Relaxed structures: amorphous Al0.8Mg0.2O1.02N0.25 on GaN

The learned potential PET-MAD made the insulator by melting and quenching. DFT then relaxed each cell, the stacks only partly.

A periodic stack with two interfaces, and hydrogen caps where the channel is cut (Al48Ga120H18Mg12N136O69), relaxed in r2SCAN:
403
Lattice="9.5674 5.5237 0 -9.5674 5.5237 0 0 0 47.3614" pbc="T T T"
Ga -3.244 5.351 0
Ga 1.541 2.715 0.055
Ga -0.053 5.384 0.052
Ga 3.17 5.446 0.052
Ga 6.348 5.529 0.063
Ga 9.529 5.509 0.327
N -3.198 7.28 0.522
N -0.036 7.322 0.549
N -0.081 1.832 0.628
N -3.141 1.862 0.593
N -4.882 4.546 0.621
N 3.211 7.333 0.604
N -1.63 10.084 0.648
N 1.569 10.088 0.599
N 1.571 4.556 0.704
N 4.79 4.566 0.697
N -6.379 7.32 0.669
N -1.656 4.667 0.815
Ga -3.193 7.345 2.542
Ga -0.008 7.357 2.55
Ga -3.183 1.858 2.554
Ga -0.015 1.865 2.61
Ga -7.95 4.592 2.601
Ga -4.799 4.592 2.567
Ga 1.594 4.601 2.623
Ga 4.778 4.594 2.61
Ga -6.369 7.356 2.586
Ga 3.203 7.363 2.56
Ga -1.617 10.112 2.632
Ga -1.602 4.611 2.674
N 0 0 3.237
N -4.784 2.762 3.237
N -1.595 2.762 3.237
N 1.595 2.762 3.237
N 4.784 2.762 3.237
N -6.378 5.524 3.237
N -3.189 5.524 3.237
N 0 5.524 3.237
N 3.189 5.524 3.237
N 6.378 5.524 3.237
N -1.595 8.286 3.237
N 1.595 8.286 3.237
Ga 0 0 5.194
Ga -4.784 2.762 5.194
Ga -1.595 2.762 5.194
Ga 1.595 2.762 5.194
Ga 4.784 2.762 5.194
Ga -6.378 5.524 5.194
Ga -3.189 5.524 5.194
Ga 0 5.524 5.194
Ga 3.189 5.524 5.194
Ga 6.378 5.524 5.194
Ga -1.595 8.286 5.194
Ga 1.595 8.286 5.194
N -3.189 1.841 5.835
N 0 1.841 5.835
N 3.189 1.841 5.835
N -7.973 4.603 5.835
N -4.784 4.603 5.835
N -1.595 4.603 5.835
N 1.595 4.603 5.835
N 4.784 4.603 5.835
N 7.973 4.603 5.835
N -3.189 7.365 5.835
N 0 7.365 5.835
N 3.189 7.365 5.835
Ga -3.189 1.841 7.792
Ga 0 1.841 7.792
Ga 3.189 1.841 7.792
Ga -7.973 4.603 7.792
Ga -4.784 4.603 7.792
Ga -1.595 4.603 7.792
Ga 1.595 4.603 7.792
Ga 4.784 4.603 7.792
Ga 7.973 4.603 7.792
Ga -3.189 7.365 7.792
Ga 0 7.365 7.792
Ga 3.189 7.365 7.792
N 0 0 8.432
N -4.784 2.762 8.432
N -1.595 2.762 8.432
N 1.595 2.762 8.432
N 4.784 2.762 8.432
N -6.378 5.524 8.432
N -3.189 5.524 8.432
N 0 5.524 8.432
N 3.189 5.524 8.432
N 6.378 5.524 8.432
N -1.595 8.286 8.432
N 1.595 8.286 8.432
Ga 0 0 10.389
Ga -4.784 2.762 10.389
Ga -1.595 2.762 10.389
Ga 1.595 2.762 10.389
Ga 4.784 2.762 10.389
Ga -6.378 5.524 10.389
Ga -3.189 5.524 10.389
Ga 0 5.524 10.389
Ga 3.189 5.524 10.389
Ga 6.378 5.524 10.389
Ga -1.595 8.286 10.389
Ga 1.595 8.286 10.389
N -3.189 1.841 11.029
N 0 1.841 11.029
N 3.189 1.841 11.029
N -7.973 4.603 11.029
N -4.784 4.603 11.029
N -1.595 4.603 11.029
N 1.595 4.603 11.029
N 4.784 4.603 11.029
N 7.973 4.603 11.029
N -3.189 7.365 11.029
N 0 7.365 11.029
N 3.189 7.365 11.029
H -3.189 1.841 12.049
H 0 1.841 12.049
H 3.189 1.841 12.049
H -7.973 4.603 12.049
H -1.595 4.603 12.049
H 4.784 4.603 12.049
H -3.189 7.365 12.049
H 0 7.365 12.049
H 3.189 7.365 12.049
H -3.189 1.841 16.009
H 0 1.841 16.009
H 3.189 1.841 16.009
H -7.973 4.603 16.009
H -1.595 4.603 16.009
H 4.784 4.603 16.009
H -3.189 7.365 16.009
H 0 7.365 16.009
H 3.189 7.365 16.009
N -3.189 1.841 17.029
N 0 1.841 17.029
N 3.189 1.841 17.029
N -7.973 4.603 17.029
N -4.784 4.603 17.029
N -1.595 4.603 17.029
N 1.595 4.603 17.029
N 4.784 4.603 17.029
N 7.973 4.603 17.029
N -3.189 7.365 17.029
N 0 7.365 17.029
N 3.189 7.365 17.029
Ga 0 0 17.669
Ga -4.784 2.762 17.669
Ga -1.595 2.762 17.669
Ga 1.595 2.762 17.669
Ga 4.784 2.762 17.669
Ga -6.378 5.524 17.669
Ga -3.189 5.524 17.669
Ga 0 5.524 17.669
Ga 3.189 5.524 17.669
Ga 6.378 5.524 17.669
Ga -1.595 8.286 17.669
Ga 1.595 8.286 17.669
N 0 0 19.626
N -4.784 2.762 19.626
N -1.595 2.762 19.626
N 1.595 2.762 19.626
N 4.784 2.762 19.626
N -6.378 5.524 19.626
N -3.189 5.524 19.626
N 0 5.524 19.626
N 3.189 5.524 19.626
N 6.378 5.524 19.626
N -1.595 8.286 19.626
N 1.595 8.286 19.626
Ga -3.189 1.841 20.266
Ga 0 1.841 20.266
Ga 3.189 1.841 20.266
Ga -7.973 4.603 20.266
Ga -4.784 4.603 20.266
Ga -1.595 4.603 20.266
Ga 1.595 4.603 20.266
Ga 4.784 4.603 20.266
Ga 7.973 4.603 20.266
Ga -3.189 7.365 20.266
Ga 0 7.365 20.266
Ga 3.189 7.365 20.266
N -3.189 1.841 22.223
N 0 1.841 22.223
N 3.189 1.841 22.223
N -7.973 4.603 22.223
N -4.784 4.603 22.223
N -1.595 4.603 22.223
N 1.595 4.603 22.223
N 4.784 4.603 22.223
N 7.973 4.603 22.223
N -3.189 7.365 22.223
N 0 7.365 22.223
N 3.189 7.365 22.223
Ga 0 0 22.863
Ga -4.784 2.762 22.863
Ga -1.595 2.762 22.863
Ga 1.595 2.762 22.863
Ga 4.784 2.762 22.863
Ga -6.378 5.524 22.863
Ga -3.189 5.524 22.863
Ga 0 5.524 22.863
Ga 3.189 5.524 22.863
Ga 6.378 5.524 22.863
Ga -1.595 8.286 22.863
Ga 1.595 8.286 22.863
N 0 0 24.82
N -4.784 2.762 24.82
N -1.595 2.762 24.82
N 1.595 2.762 24.82
N 4.784 2.762 24.82
N -6.378 5.524 24.82
N -3.189 5.524 24.82
N 0 5.524 24.82
N 3.189 5.524 24.82
N 6.378 5.524 24.82
N -1.595 8.286 24.82
N 1.595 8.286 24.82
Ga 3.177 1.862 25.427
Ga 1.578 10.127 25.43
Ga -3.178 1.843 25.507
Ga 0.013 1.847 25.497
Ga -4.771 4.607 25.454
Ga -1.589 4.605 25.469
Ga 1.598 4.615 25.508
Ga 4.799 4.613 25.476
Ga 7.971 4.61 25.474
Ga -3.185 7.357 25.46
Ga 0.001 7.363 25.454
Ga 3.192 7.355 25.462
N 3.167 1.918 27.339
N -4.768 4.64 27.396
N -1.548 4.631 27.387
N 4.877 4.632 27.43
N 7.985 4.627 27.443
N 3.211 7.346 27.403
N -3.155 7.357 27.397
N 0.017 7.403 27.398
N 1.557 10.136 27.351
N -3.148 1.872 27.504
N 0.058 1.864 27.455
N 1.626 4.677 27.479
Ga -6.412 5.579 27.843
Ga -4.796 2.804 28.034
Ga -4.754 8.283 27.962
Ga -1.58 8.295 28.011
Ga 1.625 8.293 27.97
Ga 0.002 0.028 28.105
Ga -1.511 2.832 28.134
Ga 1.624 2.83 28.14
Ga -3.132 5.511 28.103
Ga 3.283 5.533 28.137
Ga -0.002 5.598 28.093
Ga 6.45 5.555 28.144
O -6.651 5.67 29.649
O -5.019 8.083 29.75
O 4.594 8.24 29.849
O 1.766 8.558 29.802
O 3.768 5.326 29.938
O -1.569 8.257 29.889
N -1.251 2.96 30.002
O 1.709 3.321 30.008
N -3.096 5.509 29.994
O -0.226 5.781 29.956
N -0.056 10.948 30.069
O 6.94 5.646 30.281
Al -7.958 4.774 30.365
Mg -4.963 6.202 30.401
Al 3.456 3.684 30.571
Al -1.139 1.302 30.789
Al 0.22 4.24 30.83
Al -1.83 6.65 30.773
Al -2.616 3.975 30.927
Al 3.171 8.325 30.909
Al -1.352 9.737 30.86
Mg 5.239 6.644 30.965
O -7.094 4.231 31.791
N -3.413 2.84 32.164
O 4.01 3.247 32.193
N -1.141 4.562 32.183
O 1.499 4.782 32.165
N 3.674 7.208 32.234
O -2.684 7.52 32.161
O -5.07 5.989 32.287
O -0.96 1.571 32.545
N -0.927 9.532 32.624
Al -4.394 7.507 32.75
Al 2.459 6.134 32.916
Al -1.864 3.038 33.068
Al -6.445 5.214 33.102
Mg 2.434 3.317 33.388
Al 0.029 5.267 33.448
O 0.928 6.983 33.39
Al 4.825 8.098 33.408
O -7.152 6.842 33.618
Al 0.417 8.758 33.639
Al -2.283 8.695 33.756
Mg 8.356 5.71 33.939
O -5.473 4.053 34.128
O 6.537 4.807 34.247
O 3.259 5.158 34.176
O 1.528 10.014 34.225
O -3.815 7.822 34.379
O 0.898 3.947 34.56
O -1.945 3.173 34.829
O -0.941 5.779 34.842
Al 4.936 5.366 34.859
O 5.192 7.158 34.921
Al -7.951 6.088 34.977
O -0.805 8.434 34.981
Al -0.255 2.952 35.443
N 0.041 1.174 35.565
Al -5.411 4.446 35.829
Mg 2.309 4.96 36.047
Mg -4.401 7.019 36.02
Al -0.27 7.034 35.953
Al -1.985 5.002 36.054
O -3.764 5.092 36.05
O -6.447 6.018 36.051
O 4.439 4.624 36.385
Mg -3.101 2.153 36.466
O 1.449 6.789 36.451
O -0.821 3.857 36.856
O 7.332 6.042 37.085
O -1.547 6.495 37.087
Al -0.485 0.684 37.292
N -6.245 3.729 37.28
Mg 6.287 4.405 37.303
O -3.905 7.974 37.606
O 1.884 3.907 37.701
Al -7.063 5.397 37.712
Al 2.387 7.645 37.753
O 0.73 10.507 37.827
Mg 3.822 3.548 38.094
Al 0.232 3.603 38.312
O -3.392 3.325 38.367
Al -2.391 7.334 38.389
O 4.071 7.117 38.544
O -0.117 1.874 38.562
Al -5.132 3.351 38.688
O 5.231 4.694 39.018
N -6.267 6.368 39.001
O 1.325 8.044 39.013
N -1.582 8.866 38.99
Al 0.225 9.333 39.271
O -3.156 6.009 39.408
Al -2.433 4.364 39.504
O -0.723 4.409 39.51
Al 5.329 6.327 39.658
Al 6.657 4.063 40.017
Al -4.716 6.729 40.006
Mg -0.479 1.086 40.318
O -5.616 3.989 40.311
N 7.089 5.846 40.504
Al -6.881 5.443 40.554
O -3.987 8.269 40.69
N 0.803 10.508 40.779
O -2.913 3.64 41.085
N 4.783 6.91 41.319
O -5.708 6.432 41.522
Al -4.637 3.197 41.576
O 2.825 4.32 41.612
O -0.027 2.704 41.885
Mg 4.232 2.816 42.087
Al 3.729 5.745 42.184
Al 6.465 6.042 42.234
Al -1.691 3.172 42.273
Al 1.481 3.496 42.412
Al 0.109 10.145 42.528
O 7.872 4.922 43.063
O 0.263 8.483 43.067
O -4.839 3.79 43.228
O -2.702 2.013 43.252
N 5.176 4.933 43.285
O 2.727 2.506 43.441
O 3.007 6.757 43.487
O -1.918 4.322 43.608
O 0.985 4.66 43.647
O -8.524 5.576 43.671
Al -3.481 3.357 44.308
Al 6.773 4.377 44.345
Mg 3.13 8.949 44.356
Al 1.758 6.096 44.533
Al -7.373 6.51 44.459
Al -0.543 4.703 44.552
Al 4.579 6.044 44.743
Al -0.096 8.101 44.661
Al 3.198 3.407 44.976
O -0.058 6.34 45.078
O -6.43 5.314 45.41
O 4.709 7.787 45.352
O -1.615 8.741 45.381
O 4.757 2.831 45.504
N 3.057 5.188 45.543
O 1.58 8.137 45.456
O 6.182 5.501 45.6
O 1.923 2.317 45.669
O -3.084 4.015 45.964
O -0.347 3.896 46.082
Ga -4.723 2.73 47.213
Ga -1.628 2.976 47.25
Ga -6.396 5.519 47.254
Ga 1.608 8.217 47.335
Ga -4.793 8.251 47.328
Ga -1.649 8.27 47.272

A periodic stack with two interfaces, and hydrogen caps where the channel is cut (Al48Ga120H18Mg12N136O69), relaxed in r2SCAN:
403
Lattice="9.5674 5.5237 0 -9.5674 5.5237 0 0 0 48.1583" pbc="T T T"
Ga 1.635 2.725 0.016
Ga -1.506 2.751 0.047
Ga 0.064 5.542 0.001
Ga -3.172 5.511 0.063
Ga 3.241 5.51 0.063
Ga 6.484 5.513 0.061
Ga -4.744 2.751 0.182
N -1.532 4.608 0.598
N 1.645 4.595 0.646
N 4.846 4.585 0.58
N -6.363 7.315 0.626
N 0.03 7.36 0.607
N -1.535 10.088 0.621
N 1.65 10.088 0.622
N -3.115 1.841 0.685
N 0.053 1.792 0.658
N -4.755 4.588 0.69
N -3.189 7.341 0.686
N 3.207 7.348 0.678
Ga -3.173 1.841 2.628
Ga 0.012 1.825 2.588
Ga -7.967 4.604 2.564
Ga -4.79 4.615 2.615
Ga -1.587 4.606 2.59
Ga 1.599 4.598 2.601
Ga 4.795 4.593 2.581
Ga -6.376 7.352 2.571
Ga -3.19 7.368 2.599
Ga 0 7.37 2.574
Ga 3.179 7.367 2.622
Ga -1.576 10.118 2.571
N 0 0 3.237
N -4.784 2.762 3.237
N -1.595 2.762 3.237
N 1.595 2.762 3.237
N 4.784 2.762 3.237
N -6.378 5.524 3.237
N -3.189 5.524 3.237
N 0 5.524 3.237
N 3.189 5.524 3.237
N 6.378 5.524 3.237
N -1.595 8.286 3.237
N 1.595 8.286 3.237
Ga 0 0 5.194
Ga -4.784 2.762 5.194
Ga -1.595 2.762 5.194
Ga 1.595 2.762 5.194
Ga 4.784 2.762 5.194
Ga -6.378 5.524 5.194
Ga -3.189 5.524 5.194
Ga 0 5.524 5.194
Ga 3.189 5.524 5.194
Ga 6.378 5.524 5.194
Ga -1.595 8.286 5.194
Ga 1.595 8.286 5.194
N -3.189 1.841 5.835
N 0 1.841 5.835
N 3.189 1.841 5.835
N -7.973 4.603 5.835
N -4.784 4.603 5.835
N -1.595 4.603 5.835
N 1.595 4.603 5.835
N 4.784 4.603 5.835
N 7.973 4.603 5.835
N -3.189 7.365 5.835
N 0 7.365 5.835
N 3.189 7.365 5.835
Ga -3.189 1.841 7.792
Ga 0 1.841 7.792
Ga 3.189 1.841 7.792
Ga -7.973 4.603 7.792
Ga -4.784 4.603 7.792
Ga -1.595 4.603 7.792
Ga 1.595 4.603 7.792
Ga 4.784 4.603 7.792
Ga 7.973 4.603 7.792
Ga -3.189 7.365 7.792
Ga 0 7.365 7.792
Ga 3.189 7.365 7.792
N 0 0 8.432
N -4.784 2.762 8.432
N -1.595 2.762 8.432
N 1.595 2.762 8.432
N 4.784 2.762 8.432
N -6.378 5.524 8.432
N -3.189 5.524 8.432
N 0 5.524 8.432
N 3.189 5.524 8.432
N 6.378 5.524 8.432
N -1.595 8.286 8.432
N 1.595 8.286 8.432
Ga 0 0 10.389
Ga -4.784 2.762 10.389
Ga -1.595 2.762 10.389
Ga 1.595 2.762 10.389
Ga 4.784 2.762 10.389
Ga -6.378 5.524 10.389
Ga -3.189 5.524 10.389
Ga 0 5.524 10.389
Ga 3.189 5.524 10.389
Ga 6.378 5.524 10.389
Ga -1.595 8.286 10.389
Ga 1.595 8.286 10.389
N -3.189 1.841 11.029
N 0 1.841 11.029
N 3.189 1.841 11.029
N -7.973 4.603 11.029
N -4.784 4.603 11.029
N -1.595 4.603 11.029
N 1.595 4.603 11.029
N 4.784 4.603 11.029
N 7.973 4.603 11.029
N -3.189 7.365 11.029
N 0 7.365 11.029
N 3.189 7.365 11.029
H -3.189 1.841 12.049
H 0 1.841 12.049
H 3.189 1.841 12.049
H -7.973 4.603 12.049
H -1.595 4.603 12.049
H 4.784 4.603 12.049
H -3.189 7.365 12.049
H 0 7.365 12.049
H 3.189 7.365 12.049
H -3.189 1.841 16.009
H 0 1.841 16.009
H 3.189 1.841 16.009
H -7.973 4.603 16.009
H -1.595 4.603 16.009
H 4.784 4.603 16.009
H -3.189 7.365 16.009
H 0 7.365 16.009
H 3.189 7.365 16.009
N -3.189 1.841 17.029
N 0 1.841 17.029
N 3.189 1.841 17.029
N -7.973 4.603 17.029
N -4.784 4.603 17.029
N -1.595 4.603 17.029
N 1.595 4.603 17.029
N 4.784 4.603 17.029
N 7.973 4.603 17.029
N -3.189 7.365 17.029
N 0 7.365 17.029
N 3.189 7.365 17.029
Ga 0 0 17.669
Ga -4.784 2.762 17.669
Ga -1.595 2.762 17.669
Ga 1.595 2.762 17.669
Ga 4.784 2.762 17.669
Ga -6.378 5.524 17.669
Ga -3.189 5.524 17.669
Ga 0 5.524 17.669
Ga 3.189 5.524 17.669
Ga 6.378 5.524 17.669
Ga -1.595 8.286 17.669
Ga 1.595 8.286 17.669
N 0 0 19.626
N -4.784 2.762 19.626
N -1.595 2.762 19.626
N 1.595 2.762 19.626
N 4.784 2.762 19.626
N -6.378 5.524 19.626
N -3.189 5.524 19.626
N 0 5.524 19.626
N 3.189 5.524 19.626
N 6.378 5.524 19.626
N -1.595 8.286 19.626
N 1.595 8.286 19.626
Ga -3.189 1.841 20.266
Ga 0 1.841 20.266
Ga 3.189 1.841 20.266
Ga -7.973 4.603 20.266
Ga -4.784 4.603 20.266
Ga -1.595 4.603 20.266
Ga 1.595 4.603 20.266
Ga 4.784 4.603 20.266
Ga 7.973 4.603 20.266
Ga -3.189 7.365 20.266
Ga 0 7.365 20.266
Ga 3.189 7.365 20.266
N -3.189 1.841 22.223
N 0 1.841 22.223
N 3.189 1.841 22.223
N -7.973 4.603 22.223
N -4.784 4.603 22.223
N -1.595 4.603 22.223
N 1.595 4.603 22.223
N 4.784 4.603 22.223
N 7.973 4.603 22.223
N -3.189 7.365 22.223
N 0 7.365 22.223
N 3.189 7.365 22.223
Ga 0 0 22.863
Ga -4.784 2.762 22.863
Ga -1.595 2.762 22.863
Ga 1.595 2.762 22.863
Ga 4.784 2.762 22.863
Ga -6.378 5.524 22.863
Ga -3.189 5.524 22.863
Ga 0 5.524 22.863
Ga 3.189 5.524 22.863
Ga 6.378 5.524 22.863
Ga -1.595 8.286 22.863
Ga 1.595 8.286 22.863
N 0 0 24.82
N -4.784 2.762 24.82
N -1.595 2.762 24.82
N 1.595 2.762 24.82
N 4.784 2.762 24.82
N -6.378 5.524 24.82
N -3.189 5.524 24.82
N 0 5.524 24.82
N 3.189 5.524 24.82
N 6.378 5.524 24.82
N -1.595 8.286 24.82
N 1.595 8.286 24.82
Ga 3.173 1.847 25.405
Ga 4.768 4.611 25.45
Ga -1.599 10.123 25.437
Ga 1.584 10.12 25.437
Ga -0.017 1.849 25.475
Ga -3.194 1.85 25.491
Ga -4.775 4.606 25.498
Ga -1.599 4.601 25.501
Ga 1.595 4.605 25.468
Ga -3.186 7.365 25.462
Ga 0.012 7.369 25.481
Ga 3.19 7.376 25.51
N 3.104 1.878 27.301
N 1.538 10.141 27.347
N -0.098 1.867 27.438
N 1.568 4.608 27.407
N 4.708 4.627 27.389
N 7.929 4.6 27.366
N -3.202 7.417 27.416
N 0.025 7.383 27.437
N -1.63 4.615 27.468
N -4.781 4.654 27.482
N 3.183 7.415 27.487
N 6.329 7.375 27.46
Ga 4.695 2.769 27.909
Ga -6.439 5.572 27.922
Ga 1.519 2.765 28.026
Ga 6.325 5.498 27.976
Ga 9.507 5.528 27.983
Ga -1.57 8.307 28.019
Ga 0.003 5.526 28.063
Ga 3.127 5.554 28.104
Ga 1.593 8.358 28.142
Ga -4.799 2.813 28.171
Ga -1.677 2.783 28.162
Ga -3.179 5.617 28.161
O 4.372 2.566 29.716
O -6.877 5.859 29.657
O 6.288 5.216 29.801
O -0.169 10.931 29.829
O 1.337 2.742 29.887
O 0.044 5.579 29.9
O 3.031 5.588 29.943
O -1.392 8.262 29.906
O 1.853 8.743 29.955
O -1.948 2.752 30.097
O -4.588 2.903 30.072
N -2.97 5.793 30.104
Al -8.13 4.889 30.494
Al 2.803 1.873 30.674
Al -3.268 4.013 30.726
Al -1.208 6.556 30.685
Al -4.037 7.207 30.841
Al -2.153 9.691 30.779
Mg -0.236 1.721 30.924
Mg 4.508 4.417 30.879
Mg 1.512 4.58 30.932
Mg 3.135 7.407 30.984
Mg 6.311 6.803 31.054
O -3.415 8.692 31.514
O -5.363 6.559 31.719
O 2.968 3.377 31.754
N -8.077 6.078 31.924
O 7.692 5.469 31.976
O 4.662 6.208 31.96
N -0.878 6.462 32.439
O -3.272 3.924 32.467
O 2.059 7.687 32.644
O -0.404 2.589 32.749
Al -6.514 6.142 32.915
Mg -1.351 4.368 33.155
O 1.489 4.952 33.169
Al 0.792 6.614 33.298
Al 0.578 1.299 33.47
Al 2.634 3.604 33.493
Al 4.627 5.883 33.646
Al 7.674 5.138 33.729
Al -1.707 7.21 34.01
Al -3.966 4.65 34.072
N -5.823 5.011 34.145
Mg 2.859 8.713 34.064
N 2.256 1.896 34.186
O 4.173 4.248 34.2
O 9.314 5.481 34.334
O -2.738 5.841 34.306
N -2.279 8.958 34.501
N 6.245 5.947 34.593
O 3.905 7.073 34.738
N 0 7.234 34.903
O -3.549 3.457 35.262
Al 5.778 4.207 35.256
Al -6.617 6.196 35.387
Mg -0.412 9.227 35.45
Al 5.667 7.37 35.562
O 2.477 8.735 35.993
Al 3.15 7.166 36.341
O -5.359 6.652 36.529
O -7.942 5.854 36.622
Al 0.192 6.877 36.669
O 1.871 6.018 36.801
O -0.199 2.867 36.989
N 5.215 4.223 37.024
N 4.815 7.213 37.292
Al 1.8 9.679 37.288
Al 4.406 2.69 37.411
O -1.167 5.812 37.44
Al 1.115 1.855 37.5
O 2.623 2.983 37.548
N 0.309 8.584 37.571
Al 2.163 4.661 37.916
Al -0.774 4.121 38.042
Al -5.076 5.726 38.02
O -3.595 4.766 38.247
Al 4.998 5.564 38.242
Al -4.698 3.252 38.296
N -6.289 4.385 38.421
Al -2.497 6.402 38.558
O -4.21 7.197 38.608
O 0.754 4.538 38.879
O 3.314 5.407 39.052
O 0.934 1.433 39.181
Al 0.009 8.345 39.386
O -1.563 3.554 39.578
O 5.952 5.579 39.781
N -1.522 7.382 39.764
N -4.763 2.975 40.123
O 1.777 7.765 40.104
Al 2.974 9.204 40.153
O -0.447 9.94 40.158
Mg 0.404 3.197 40.308
Mg -2.454 9.373 40.295
Al -8.983 5.823 40.462
Al 2.365 6.033 40.48
Al -3.003 3.679 40.595
Al 5.277 6.854 40.833
O -7.445 5.016 41.106
O 1.418 4.847 41.419
O -2.964 5.239 41.386
Al -1.969 6.793 41.471
O 0.097 1.635 41.582
O 3.796 6.238 41.623
O -3.189 8.162 41.715
O -3.051 2.22 41.821
O -0.706 6.346 42.591
O -5.555 6.427 42.67
Al -7.115 5.603 42.834
Al 0.606 5.306 42.912
Al -4.511 7.944 42.875
Mg -3.934 5.356 43.05
Al 3.727 5.488 43.241
Al 0.086 2.01 43.271
O 4.162 3.834 43.33
Al -3.212 2.218 43.558
O 1.597 1.338 43.817
O 2.119 9.733 43.808
O 0.166 3.755 43.859
O 2.053 5.926 43.925
O -1.56 1.547 44.029
O -3.538 6.998 44.043
O -3.899 3.76 44.146
O 5.038 6.552 44.059
Mg 2.973 1.719 45.381
Al 1.63 9.94 45.468
Al 1.812 6.471 45.609
Al -1.294 0.922 45.7
Al 0.268 3.701 45.661
Al -4.683 4.328 45.7
Al -3.31 7.184 45.729
Al 4.979 6.576 45.819
N -6.307 5.198 46.134
N 0.11 10.901 46.144
O 1.623 8.143 46.218
O -1.096 2.695 46.343
O 1.679 2.893 46.322
O 0.479 5.404 46.257
O 3.404 5.892 46.329
O 6.585 5.967 46.34
O -4.838 7.929 46.304
O -3.425 5.45 46.367
O -1.893 7.92 46.357
O -4.642 2.703 46.461
Ga -6.333 5.47 48.028
Ga 0.087 10.983 48.025
Ga -4.776 8.225 48.118
Ga -1.6 8.25 48.085
Ga 1.626 8.274 48.14
